Relaxed crystal structures

Nb3VS6 (P6322), relaxed in r2SCAN+rVV10:
{"group": "P6_322", "cell": {"a": 5.779, "c": 12.145}, "sites": [["V", "2c", "1/3", "2/3", 0.25], ["Nb", "2a", 0, 0, 0], ["Nb", "4f", "1/3", "2/3", 0.9978], ["S", "12i", 0.3315, -0.002, 0.371]]}

MnNb2S4 (Pnnm), relaxed in r2SCAN+rVV10:
{"group": "Pnnm", "cell": {"a": 12.588, "b": 5.792, "c": 3.365}, "sites": [["Mn", "2a", 0, 0, 0], ["Nb", "4g", 0.251, -0.0077, 0], ["S", "4g", 0.1256, 0.3294, 0], ["S", "4g", 0.3756, 0.3231, 0]]}

MnNb2S4 (Cc), relaxed in r2SCAN+rVV10:
{"group": "Cc", "cell": {"a": 13.246, "b": 6.689, "c": 5.809, "beta": 106.8}, "sites": [["Mn", "4a", 0, 0.1438, 0], ["Nb", "4a", 0.2523, 0.1256, 0.8348], ["Nb", "4a", 0.2514, 0.6266, 0.8346], ["S", "4a", 0.1253, 0.1231, 0.4197], ["S", "4a", 0.1286, 0.6232, 0.4184], ["S", "4a", 0.3751, 0.1197, 0.5858], ["S", "4a", 0.3768, 0.6266, 0.5809]]}

CrNb2S4 (Cc), relaxed in r2SCAN+rVV10:
{"group": "Cc", "cell": {"a": 12.992, "b": 6.669, "c": 5.81, "beta": 106.16}, "sites": [["Cr", "4a", 0, 0.1311, 0], ["Nb", "4a", 0.2541, 0.1265, 0.8361], ["Nb", "4a", 0.2506, 0.6249, 0.8354], ["S", "4a", 0.1242, 0.122, 0.4235], ["S", "4a", 0.1263, 0.626, 0.423], ["S", "4a", 0.3778, 0.1229, 0.582], ["S", "4a", 0.3789, 0.6255, 0.5819]]}

Nb2VS4 (Cc), relaxed in r2SCAN+rVV10:
{"group": "Cc", "cell": {"a": 13.169, "b": 6.66, "c": 5.767, "beta": 106.47}, "sites": [["V", "4a", 0, 0.1296, 0], ["Nb", "4a", 0.2561, 0.1255, 0.8363], ["Nb", "4a", 0.2533, 0.6246, 0.8392], ["S", "4a", 0.1272, 0.1229, 0.4198], ["S", "4a", 0.1301, 0.6274, 0.4248], ["S", "4a", 0.3792, 0.1237, 0.5849], ["S", "4a", 0.3817, 0.6292, 0.5855]]}

FeNb2S4 (Cc), relaxed in r2SCAN+rVV10:
{"group": "Cc", "cell": {"a": 12.972, "b": 6.676, "c": 5.788, "beta": 107.32}, "sites": [["Fe", "4a", 0, 0.1482, 0], ["Nb", "4a", 0.2579, 0.1261, 0.8348], ["Nb", "4a", 0.2558, 0.6272, 0.8357], ["S", "4a", 0.1271, 0.1197, 0.4157], ["S", "4a", 0.13, 0.6263, 0.4162], ["S", "4a", 0.3826, 0.1201, 0.5873], ["S", "4a", 0.3842, 0.6261, 0.5854]]}

MnNb2S4 (C2), relaxed in r2SCAN+rVV10:
{"group": "C2", "cell": {"a": 12.495, "b": 7.203, "c": 12.584, "beta": 110}, "sites": [["Mn", "4c", 0.1822, 0, 0.0504], ["Mn", "4c", 0.1968, 0.507, 0.567], ["Nb", "2a", 0, 0.4907, 0], ["Nb", "2b", 0, 0.9805, 0.5], ["Nb", "4c", 0.0108, 0.2127, 0.7385], ["Nb", "4c", 0.0191, 0.6534, 0.2346], ["Nb", "4c", 0.2462, 0.9871, 0.7459], ["S", "4c", 0.1095, 0.9437, 0.3654], ["S", "4c", 0.1103, 0.7312, 0.6398], ["S", "4c", 0.1136, 0.9427, 0.8572], ["S", "4c", 0.1166, 0.2376, 0.1355], ["S", "4c", 0.1223, 0.4392, 0.8829], ["S", "4c", 0.1288, 0.2258, 0.6177], ["S", "4c", 0.1356, 0.4382, 0.3747], ["S", "4c", 0.1358, 0.7166, 0.1185]]}

ZnNb2S4 (Fd-3m), no spin, relaxed in r2SCAN+rVV10:
{"group": "Fd-3m", "origin": 2, "cell": {"a": 10.14}, "sites": [["Zn", "8a", 0.125, 0.125, 0.125], ["Nb", "16d", 0.5, 0.5, 0.5], ["S", "32e", 0.2531, 0.2531, 0.2531]]}

MnNb2S4 (Pc), relaxed in r2SCAN+rVV10:
{"group": "Pc", "cell": {"a": 6.619, "b": 6.688, "c": 5.809, "beta": 106.94}, "sites": [["Mn", "2a", 0, 0.1412, 0], ["Nb", "2a", 0.5045, 0.1284, 0.8372], ["Nb", "2a", 0.5033, 0.624, 0.831], ["S", "2a", 0.2531, 0.123, 0.4193], ["S", "2a", 0.2544, 0.6228, 0.416], ["S", "2a", 0.7519, 0.6188, 0.5861], ["S", "2a", 0.7531, 0.1276, 0.5804]]}

Nb2VS4 (Pc), relaxed in r2SCAN+rVV10:
{"group": "Pc", "cell": {"a": 6.575, "b": 6.665, "c": 5.76, "beta": 106.67}, "sites": [["V", "2a", 0, 0.1289, 0], ["Nb", "2a", 0.5097, 0.1283, 0.8407], ["Nb", "2a", 0.5091, 0.6224, 0.8333], ["S", "2a", 0.256, 0.1226, 0.4201], ["S", "2a", 0.2568, 0.626, 0.421], ["S", "2a", 0.7602, 0.6219, 0.5867], ["S", "2a", 0.7631, 0.13, 0.5835]]}

MnNbS3 (R32), relaxed in r2SCAN+rVV10:
{"group": "R32", "cell": {"a": 6.197, "c": 16.907}, "sites": [["Nb", "6c", 0, 0, 0.0817], ["Mn", "6c", 0, 0, 0.4127], ["S", "9d", 0.3276, 0, 0], ["S", "9e", 0.6728, 0, 0.5]]}

MnNbS3 (R32), relaxed in HSE06+D3:
{"group": "R32", "cell": {"a": 6.175, "c": 16.823}, "sites": [["Nb", "6c", 0, 0, 0.0811], ["Mn", "6c", 0, 0, 0.4135], ["S", "9d", 0.3246, 0, 0], ["S", "9e", 0.6671, 0, 0.5]]}

BaNbS3 (P63/mmc), relaxed in r2SCAN+rVV10:
{"group": "P6_3/mmc", "cell": {"a": 6.87, "c": 5.689}, "sites": [["Ba", "2d", "1/3", "2/3", 0.75], ["Nb", "2a", 0, 0, 0], ["S", "6h", 0.1716, 0.3432, 0.25]]}
